Relaxed surfaces of ZnOH (Pmn21)

Miller indices refer to the conventional cell with roughly a = 3.2 Å, b = 7.1 Å, c = 5.6 Å. A slab's termination, or an adsorbate's site, needn't be the most stable one. Unless it was free, the lattice is the bulk crystal's, which may come from another functional.

A (010) slab (8 H, 8 O and 8 Zn atoms), relaxed in r2SCAN:
24
Lattice="3.2135 0 0 0 5.5632 0 0 0 27.6953" pbc="T T F"
H 1.607 4.691 7.041
O 0 1.779 7.968
O 1.607 4.596 8
Zn 1.607 2.605 8.555
Zn 0 0.066 8.741
H 1.607 2.761 10.235
H 0 5.334 10.32
Zn 1.607 2.784 11.854
Zn 0 5.428 11.987
O 0 1.788 12.527
O 1.607 4.561 12.626
H 0 1.794 13.561
H 1.607 4.576 14.134
O 0 1.779 15.07
O 1.607 4.569 15.169
Zn 1.607 2.646 15.708
Zn 0 0.002 15.841
H 1.607 2.553 17.375
H 0 5.542 17.46
Zn 1.607 2.847 18.954
Zn 0 5.387 19.14
O 0 1.814 19.695
O 1.607 4.561 19.727
H 0 1.909 20.654

A (110) slab (16 H, 16 O and 16 Zn atoms), relaxed in r2SCAN with the first 19 atoms held:
48
Lattice="5.5632 0 0 0 7.8281 0 0 0 25.1431" pbc="T T F"
O 4.576 1.456 10.34
H 5.484 6.521 10.858
H 4.579 2.832 10.96
O 4.575 3.775 11.384
Zn 5.441 0.203 11.538
Zn 2.66 4.328 11.633
O 1.794 0.755 11.786
H 1.798 1.698 12.211
H 2.702 5.838 12.313
O 1.794 3.074 12.83
Zn 2.782 7.32 12.98
Zn 0.001 3.719 13.121
O 4.576 0.137 13.27
H 5.484 5.201 13.788
H 4.579 1.513 13.89
O 4.575 2.456 14.314
Zn 5.441 6.712 14.468
Zn 2.66 3.008 14.563
O 1.794 7.264 14.717
O 1.871 5.072 7.138
O 4.311 2.683 7.404
Zn 2.48 3.302 7.506
Zn 0.372 6.163 7.511
H 4.686 3.563 7.637
H 0.057 7.769 7.592
Zn 5.401 1.483 8.532
O 4.632 5.137 8.455
Zn 2.87 5.826 8.624
O 1.642 2.15 8.812
H 2.558 7.254 9.301
H 1.661 3.532 9.576
O 1.766 4.472 9.949
Zn 2.719 1.002 9.954
Zn 5.447 5.073 10.176
H 1.78 0.379 15.109
H 2.542 4.528 15.203
O 1.744 1.806 15.777
Zn 2.785 5.959 15.938
Zn 5.485 2.264 16.118
O 4.605 6.456 16.192
H 4.558 0.149 16.87
Zn 0.062 5.135 17.043
O 4.363 1.09 17.103
H 5.243 3.615 17.148
Zn 2.494 1.195 17.456
O 1.739 5.846 17.593
H 1.661 6.696 18.057
H 1.703 0.67 18.655
